Relaxed structures: FrTlCl3

The outermost plane of Cl on both faces of a (110) film of FrTlCl3 was replaced by F, Br or I. The film has 20 atoms in its cell. They relaxed, at the in-plane lattice that an earlier step gave it.

A (110) film of FrTlCl3, about 8 Å thick, relaxed in PBEsol:
20
Lattice="7.8255 0 0 0 11.067 0 0 0 20.5956" pbc="T T F"
Cl 1.917 5.533 6.927
Cl 5.909 5.533 6.927
Tl 3.913 0 8.109
Tl 3.913 5.533 8.449
Cl 3.913 2.92 8.574
Fr 0 3.1 8.617
Fr 0 7.967 8.617
Cl 3.913 8.147 8.574
Cl 1.774 0 10.038
Cl 6.052 0 10.038
Cl 2.139 5.533 10.558
Cl 5.687 5.533 10.558
Fr 3.913 2.434 11.978
Cl 0 2.614 12.022
Cl 0 8.453 12.022
Fr 3.913 8.633 11.978
Tl 0 0 12.147
Tl 0 5.533 12.487
Cl 1.996 0 13.668
Cl 5.83 0 13.668

A (110) film of FrTlCl3, about 8 Å thick, relaxed in r2SCAN:
20
Lattice="7.8255 0 0 0 11.067 0 0 0 20.5956" pbc="T T F"
Cl 1.944 5.533 6.84
Cl 5.882 5.533 6.84
Tl 3.913 0 8.033
Tl 3.913 5.533 8.407
Cl 3.913 2.932 8.573
Fr 0 3.064 8.556
Fr 0 8.003 8.556
Cl 3.913 8.135 8.573
Cl 1.803 0 10.07
Cl 6.023 0 10.07
Cl 2.11 5.533 10.526
Cl 5.716 5.533 10.526
Fr 3.913 2.469 12.039
Cl 0 2.602 12.023
Cl 0 8.465 12.023
Fr 3.913 8.598 12.039
Tl 0 0 12.188
Tl 0 5.533 12.562
Cl 1.969 0 13.756
Cl 5.856 0 13.756

A (110) film of FrTlCl3, about 8 Å thick, with F for the outermost Cl, relaxed in PBEsol:
20
Lattice="7.8255 0 0 0 11.067 0 0 0 19.7396" pbc="T T F"
F 2.039 5.533 7.293
F 5.786 5.533 7.293
Tl 3.913 0 7.472
Cl 3.913 2.965 8.163
Fr 0 3.418 8.165
Fr 0 7.649 8.165
Cl 3.913 8.102 8.163
Tl 3.913 5.533 8.362
Cl 1.739 0 9.292
Cl 6.087 0 9.292
Cl 2.174 5.533 10.448
Cl 5.652 5.533 10.448
Tl 0 0 11.377
Fr 3.913 2.115 11.575
Cl 0 2.569 11.576
Cl 0 8.498 11.576
Fr 3.913 8.952 11.575
Tl 0 5.533 12.267
F 1.874 0 12.447
F 5.952 0 12.447

A (110) film of FrTlCl3, about 8 Å thick, with F for the outermost Cl, relaxed in r2SCAN:
20
Lattice="7.8255 0 0 0 11.067 0 0 0 19.7396" pbc="T T F"
F 2.063 5.533 7.244
F 5.762 5.533 7.244
Tl 3.913 0 7.398
Cl 3.913 2.966 8.148
Fr 0 3.386 8.109
Fr 0 7.681 8.109
Cl 3.913 8.101 8.148
Tl 3.913 5.533 8.335
Cl 1.757 0 9.315
Cl 6.068 0 9.315
Cl 2.155 5.533 10.425
Cl 5.67 5.533 10.425
Tl 0 0 11.405
Fr 3.913 2.147 11.63
Cl 0 2.567 11.591
Cl 0 8.5 11.591
Fr 3.913 8.92 11.63
Tl 0 5.533 12.341
F 1.85 0 12.496
F 5.976 0 12.496

A (110) film of FrTlCl3, about 8 Å thick, with Br for the outermost Cl, relaxed in PBEsol:
20
Lattice="7.8255 0 0 0 11.067 0 0 0 19.7396" pbc="T T F"
Br 1.839 5.533 6.268
Br 5.987 5.533 6.268
Tl 3.913 0 7.745
Tl 3.913 5.533 7.903
Cl 3.913 2.911 8.107
Cl 3.913 8.156 8.107
Fr 0 3.023 8.229
Fr 0 8.044 8.229
Cl 1.784 0 9.698
Cl 6.042 0 9.698
Cl 2.129 5.533 10.041
Cl 5.697 5.533 10.041
Fr 3.913 2.511 11.511
Fr 3.913 8.556 11.511
Cl 0 2.622 11.632
Cl 0 8.445 11.632
Tl 0 0 11.837
Tl 0 5.533 11.995
Br 2.074 0 13.471
Br 5.752 0 13.471

A (110) film of FrTlCl3, about 8 Å thick, with Br for the outermost Cl, relaxed in r2SCAN:
20
Lattice="7.8255 0 0 0 11.067 0 0 0 19.7396" pbc="T T F"
Br 1.875 5.533 6.172
Br 5.95 5.533 6.172
Tl 3.913 0 7.666
Tl 3.913 5.533 7.861
Cl 3.913 2.924 8.113
Cl 3.913 8.143 8.113
Fr 0 2.991 8.168
Fr 0 8.076 8.168
Cl 1.814 0 9.726
Cl 6.011 0 9.726
Cl 2.099 5.533 10.013
Cl 5.727 5.533 10.013
Fr 3.913 2.542 11.571
Cl 0 2.609 11.627
Cl 0 8.458 11.627
Fr 3.913 8.525 11.571
Tl 0 0 11.878
Tl 0 5.533 12.074
Br 2.038 0 13.567
Br 5.788 0 13.567

A (110) film of FrTlCl3, about 8 Å thick, with I for the outermost Cl, relaxed in PBEsol:
20
Lattice="7.8255 0 0 0 11.067 0 0 0 19.7396" pbc="T T F"
I 1.791 5.533 5.946
I 6.035 5.533 5.946
Tl 3.913 0 7.801
Tl 3.913 5.533 7.807
Cl 3.913 2.893 8.09
Cl 3.913 8.174 8.09
Fr 0 2.957 8.259
Fr 0 8.11 8.259
Cl 1.799 0 9.785
Cl 6.027 0 9.785
Cl 2.114 5.533 9.955
Cl 5.712 5.533 9.955
Fr 3.913 2.576 11.48
Fr 3.913 8.491 11.48
Cl 0 2.641 11.65
Cl 0 8.426 11.65
Tl 0 0 11.933
Tl 0 5.533 11.939
I 2.122 0 13.794
I 5.704 0 13.794

A (110) film of FrTlCl3, about 8 Å thick, with I for the outermost Cl, relaxed in r2SCAN:
20
Lattice="7.8255 0 0 0 11.067 0 0 0 19.7396" pbc="T T F"
I 1.835 5.533 5.83
I 5.99 5.533 5.83
Tl 3.913 0 7.723
Tl 3.913 5.533 7.752
Cl 3.913 2.91 8.096
Cl 3.913 8.157 8.096
Fr 0 2.924 8.201
Fr 0 8.143 8.201
Cl 1.831 0 9.817
Cl 5.994 0 9.817
Cl 2.082 5.533 9.923
Cl 5.744 5.533 9.923
Fr 3.913 2.609 11.538
Fr 3.913 8.458 11.538
Cl 0 2.624 11.643
Cl 0 8.443 11.643
Tl 0 0 11.987
Tl 0 5.533 12.017
I 2.078 0 13.91
I 5.748 0 13.91
